Relaxed point defects in SeTe4Zn5 (P21)

Each is one defect in a periodic cell, named by the atoms that it adds and removes. Nearby atoms may have rearranged, and its site needn't be the most stable one. Unless it was free, the lattice is the bulk crystal's, which may come from another functional.

Sb in place of one Te atom (SbSe6Te23Zn30, charge +1, atomic moments summing to 1.2 μB), relaxed in r2SCAN:
60
Lattice="-7.3599 6.9952 0.0034 -3.6835 0 10.6207 7.3599 13.9903 -0.0034" pbc="T T T"
Te -4.906 6.1 0.007
Te 2.454 6.129 0.014
Te 2.448 13.11 0.009
Zn -4.986 10.492 0.107
Zn 2.408 10.468 0.112
Zn 2.409 17.454 0.111
Zn -1.085 3.458 2.104
Te -1.169 6.105 2.075
Zn -6.097 7.132 2.134
Zn 1.25 7.147 2.147
Se -6.124 9.61 2.124
Se 1.232 9.618 2.122
Zn -1.096 10.453 2.099
Te -1.169 13.096 2.068
Zn 1.265 14.121 2.146
Se 1.248 16.597 2.125
Zn -1.084 17.443 2.095
Te -1.163 20.094 2.072
Zn -4.952 3.467 4.135
Zn -4.955 10.475 4.133
Zn 2.407 10.459 4.138
Te -2.452 2.599 4.211
Zn -2.439 6.977 4.216
Te -2.456 9.605 4.209
Zn -2.417 13.963 4.226
Zn 4.942 13.953 4.224
Te -2.436 16.598 4.207
Te -4.918 6.112 4.265
Te -4.911 13.11 4.263
Te 2.45 13.101 4.266
Zn -1.28 3.516 6.395
Te -8.593 6.097 6.424
Te -1.228 6.13 6.401
Te -6.149 9.611 6.361
Te 1.23 9.605 6.354
Zn -1.256 10.476 6.401
Te -1.233 13.102 6.415
Te 1.26 16.597 6.369
Zn -1.258 17.463 6.406
Zn -6.107 6.962 6.477
Zn 1.271 6.965 6.481
Zn 1.267 13.939 6.491
Sb -2.512 2.566 8.529
Zn -4.936 3.699 8.474
Se -4.916 6.153 8.494
Zn -9.997 6.985 8.529
Zn -2.587 6.974 8.52
Te -2.517 9.613 8.55
Zn -4.947 10.636 8.477
Zn 2.414 10.619 8.477
Se -4.923 13.111 8.491
Se 2.424 13.08 8.495
Zn -2.598 13.942 8.523
Te -2.505 16.586 8.557
Zn -6.099 6.963 10.519
Zn 1.271 13.938 10.508
Zn -6.078 13.96 10.509
Te -6.098 2.607 10.597
Te -6.161 9.61 10.592
Te 1.226 9.607 10.607

Sb in place of one Te atom (SbSe6Te23Zn30, charge +2, atomic moments summing to 0.6 μB), relaxed in r2SCAN:
60
Lattice="-7.3599 6.9952 0.0034 -3.6835 0 10.6207 7.3599 13.9903 -0.0034" pbc="T T T"
Te -4.903 6.118 0.01
Te 2.448 6.101 0.009
Te 2.455 13.152 -0.002
Te -2.444 9.625 0.137
Zn -4.942 10.462 0.112
Zn 2.472 10.524 0.093
Zn 2.347 17.472 0.065
Se 1.347 9.602 2.044
Te -1.141 13.136 2.049
Zn -1.146 3.441 2.075
Te -1.162 6.107 2.084
Zn -6.102 7.1 2.148
Zn 1.265 7.129 2.119
Se -6.162 9.589 2.097
Zn 1.273 14.179 2.149
Se 1.232 16.643 2.107
Zn -1.09 17.465 2.065
Te -1.173 20.102 2.063
Zn -0.93 10.518 2.152
Zn -4.924 3.516 4.102
Zn 2.439 10.473 4.058
Te -2.454 2.59 4.192
Zn -5.503 10.608 4.16
Te 2.441 13.105 4.248
Zn -2.39 13.965 4.194
Zn 4.928 13.954 4.214
Te -2.45 16.594 4.165
Te -4.841 6.177 4.262
Zn -2.326 6.94 4.336
Te -4.887 13.102 4.261
Sb -1.657 9.483 4.444
Te 0.947 9.524 6.078
Te 1.252 16.641 6.313
Zn -1.235 17.481 6.336
Zn -1.286 3.339 6.422
Te -8.584 6.117 6.399
Te -6.107 9.571 6.441
Te -1.226 13.252 6.445
Te -1.229 5.965 6.487
Zn -6.072 6.907 6.483
Zn 1.221 6.881 6.477
Zn 1.323 14.008 6.458
Zn -1.537 10.75 6.707
Te -2.59 16.649 8.447
Zn -4.946 3.637 8.474
Se -4.934 6.112 8.517
Zn -9.941 6.926 8.527
Zn -2.612 6.889 8.53
Zn 2.359 10.701 8.485
Se -4.931 13.135 8.495
Se 2.427 13.138 8.471
Te -2.53 2.57 8.584
Zn -4.995 10.668 8.599
Zn -2.638 14.015 8.564
Te -2.591 9.565 8.666
Zn -6.094 6.974 10.532
Zn -6.11 13.945 10.507
Zn 1.277 13.982 10.509
Te -6.186 2.636 10.574
Te 1.228 9.599 10.552

Sb in place of one Te atom (SbSe6Te23Zn30, atomic moments summing to 0.6 μB), relaxed in r2SCAN:
60
Lattice="-7.3599 6.9952 0.0034 -3.6835 0 10.6207 7.3599 13.9903 -0.0034" pbc="T T T"
Te -4.902 6.108 0.009
Te 2.451 6.133 0.018
Te 2.454 13.112 0.01
Zn -5.044 10.47 0.096
Zn 2.408 10.464 0.11
Zn 2.413 17.465 0.114
Zn -1.085 3.456 2.097
Te -1.166 6.113 2.067
Zn -6.092 7.133 2.142
Zn 1.256 7.143 2.145
Se 1.233 9.62 2.127
Zn -1.103 10.449 2.094
Te -1.167 13.101 2.069
Zn 1.262 14.121 2.147
Se 1.246 16.6 2.123
Zn -1.085 17.443 2.093
Te -1.163 20.093 2.068
Se -6.125 9.611 2.156
Zn -4.944 3.462 4.134
Zn -4.961 10.466 4.149
Zn 2.408 10.456 4.138
Te -2.45 2.605 4.172
Zn -2.422 6.974 4.22
Te -2.456 9.61 4.21
Zn -2.416 13.96 4.228
Zn 4.947 13.96 4.223
Te -2.434 16.597 4.207
Te -4.909 6.111 4.267
Te -4.908 13.112 4.267
Te 2.454 13.1 4.268
Zn -1.34 3.468 6.409
Te -8.592 6.091 6.423
Te -1.231 6.114 6.397
Te -6.163 9.619 6.363
Te 1.229 9.603 6.354
Zn -1.261 10.471 6.398
Te -1.227 13.103 6.418
Te 1.271 16.597 6.363
Zn -1.245 17.46 6.402
Zn -6.106 6.966 6.472
Zn 1.259 6.955 6.479
Zn 1.275 13.941 6.493
Sb -2.492 2.577 8.545
Zn -4.932 3.697 8.474
Se -4.915 6.156 8.491
Zn -9.979 7 8.525
Zn -2.575 6.962 8.514
Zn -4.957 10.632 8.478
Zn 2.412 10.621 8.474
Se -4.923 13.114 8.492
Se 2.435 13.083 8.494
Zn -2.599 13.946 8.524
Te -2.517 9.614 8.553
Te -2.504 16.594 8.555
Zn -6.091 6.974 10.518
Zn 1.279 13.947 10.505
Zn -6.093 13.954 10.512
Te -6.099 2.615 10.585
Te -6.169 9.625 10.602
Te 1.228 9.608 10.609

Sb in place of one Te atom (SbSe6Te23Zn30, charge -1), relaxed in r2SCAN:
60
Lattice="-7.3599 6.9952 0.0034 -3.6835 0 10.6207 7.3599 13.9903 -0.0034" pbc="T T T"
Te -4.92 6.098 0.009
Te 2.451 6.12 0.018
Te -2.443 9.626 0.007
Zn -5.007 10.422 0.041
Te 2.451 13.115 0.009
Zn 2.409 10.464 0.106
Zn 2.418 17.452 0.12
Zn -1.084 3.44 2.085
Te -1.166 6.105 2.065
Zn -6.088 7.137 2.144
Zn 1.261 7.134 2.139
Se -6.11 9.616 2.142
Se 1.247 9.618 2.127
Zn -1.081 10.443 2.098
Te -1.17 13.103 2.067
Zn 1.254 14.133 2.146
Se 1.232 16.608 2.128
Zn -1.09 17.447 2.096
Te -1.165 20.095 2.066
Zn -4.941 3.455 4.146
Zn -4.949 10.452 4.142
Zn 2.405 10.466 4.137
Te -2.435 2.612 4.189
Zn -2.415 6.967 4.226
Te -2.439 9.609 4.205
Zn -2.424 13.966 4.223
Zn 4.949 13.968 4.225
Te -2.456 16.602 4.199
Te -4.907 6.11 4.269
Te -4.909 13.107 4.266
Te 2.449 13.112 4.266
Te -6.129 9.617 6.342
Te -8.603 6.097 6.422
Te -1.232 6.104 6.407
Te 1.226 9.606 6.351
Zn -1.262 10.471 6.399
Te -1.232 13.108 6.415
Te 1.222 16.611 6.355
Zn -1.253 17.466 6.388
Zn -1.304 3.43 6.467
Zn -6.108 6.966 6.482
Zn 1.25 6.953 6.476
Zn 1.274 13.968 6.496
Sb -2.521 2.616 8.549
Zn -4.852 3.637 8.475
Se -4.939 6.144 8.494
Zn -2.602 6.941 8.524
Zn -9.974 7.059 8.528
Zn -4.957 10.624 8.477
Zn 2.41 10.633 8.471
Se -4.929 13.117 8.494
Se 2.434 13.094 8.493
Zn -2.605 13.955 8.523
Te -2.516 16.6 8.549
Te -2.513 9.607 8.551
Zn -6.107 6.971 10.514
Zn -6.108 13.955 10.512
Zn 1.28 13.969 10.503
Te -6.139 2.623 10.597
Te 1.227 9.613 10.605
